Relaxed structures: P63mc CdS(11-20) on P212121 Ag2SiO3(001)

2 cells of CdS(11-20) on 3 of Ag2SiO3(001), with [1-100] along [010]; the film is strained by +1.0% and −2.6% in the plane and +1.4% along its normal. The learned potential PET-MAD placed the film on the substrate, for up to three pairs of terminations. DFT then relaxed up to 6 Å on each side of the interface, with the rest of the substrate held and the rest of the film rigid, and the same atoms of each slab alone.

The strained slab of P63mc CdS(11-20) alone (36 Cd and 36 S atoms), relaxed in r2SCAN+rVV10:
72
Lattice="0 6.9975 0 -13.653 0 0 0 0 30.24" pbc="T T F"
S -7.082 2.52 6.602
S -0.255 2.519 6.602
S -10.495 6.856 6.599
S -3.668 6.856 6.599
Cd -8.201 0.424 7.21
Cd -1.375 0.424 7.21
Cd -11.614 1.953 7.21
Cd -4.788 1.953 7.21
S -10.413 3.437 8.849
S -3.587 3.437 8.849
Cd -7.846 3.555 8.754
Cd -1.02 3.555 8.754
Cd -11.259 5.82 8.751
Cd -4.432 5.82 8.751
S -7 5.939 8.85
S -0.173 5.939 8.85
S -6.998 2.416 10.894
S -0.172 2.416 10.894
S -10.413 6.958 10.894
S -3.586 6.958 10.894
Cd -7.868 0.039 10.963
Cd -1.042 0.039 10.963
Cd -11.28 2.337 10.964
Cd -4.453 2.337 10.964
S -10.383 3.484 13.017
Cd -7.826 3.516 13.016
S -3.556 3.484 13.017
Cd -1 3.516 13.016
Cd -11.241 5.86 13.017
S -6.972 5.891 13.016
Cd -4.414 5.86 13.017
S -0.145 5.891 13.016
Cd -7.826 0.017 15.119
Cd -1 0.017 15.119
Cd -11.241 2.361 15.12
S -6.972 2.392 15.12
Cd -4.414 2.361 15.12
S -0.145 2.392 15.12
S -10.383 6.983 15.12
S -3.556 6.983 15.12
S -10.383 3.484 17.223
Cd -7.826 3.516 17.222
S -3.556 3.484 17.223
Cd -1 3.516 17.222
Cd -11.241 5.86 17.223
S -6.972 5.891 17.223
Cd -4.414 5.86 17.223
S -0.145 5.891 17.223
Cd -7.868 0.044 19.274
Cd -1.041 0.044 19.274
Cd -11.283 2.335 19.274
Cd -4.456 2.335 19.274
S -10.412 6.957 19.349
S -3.585 6.957 19.349
S -6.999 2.421 19.351
S -0.172 2.421 19.351
S -10.413 3.438 21.386
S -3.586 3.438 21.386
S -7 5.944 21.389
S -0.173 5.944 21.389
Cd -7.846 3.562 21.49
Cd -1.02 3.562 21.49
Cd -11.26 5.82 21.492
Cd -4.434 5.82 21.492
Cd -8.194 0.426 23.031
Cd -1.368 0.426 23.031
Cd -11.61 1.957 23.026
Cd -4.784 1.957 23.026
S -7.077 2.525 23.641
S -0.25 2.525 23.641
S -10.489 6.859 23.638
S -3.663 6.859 23.638
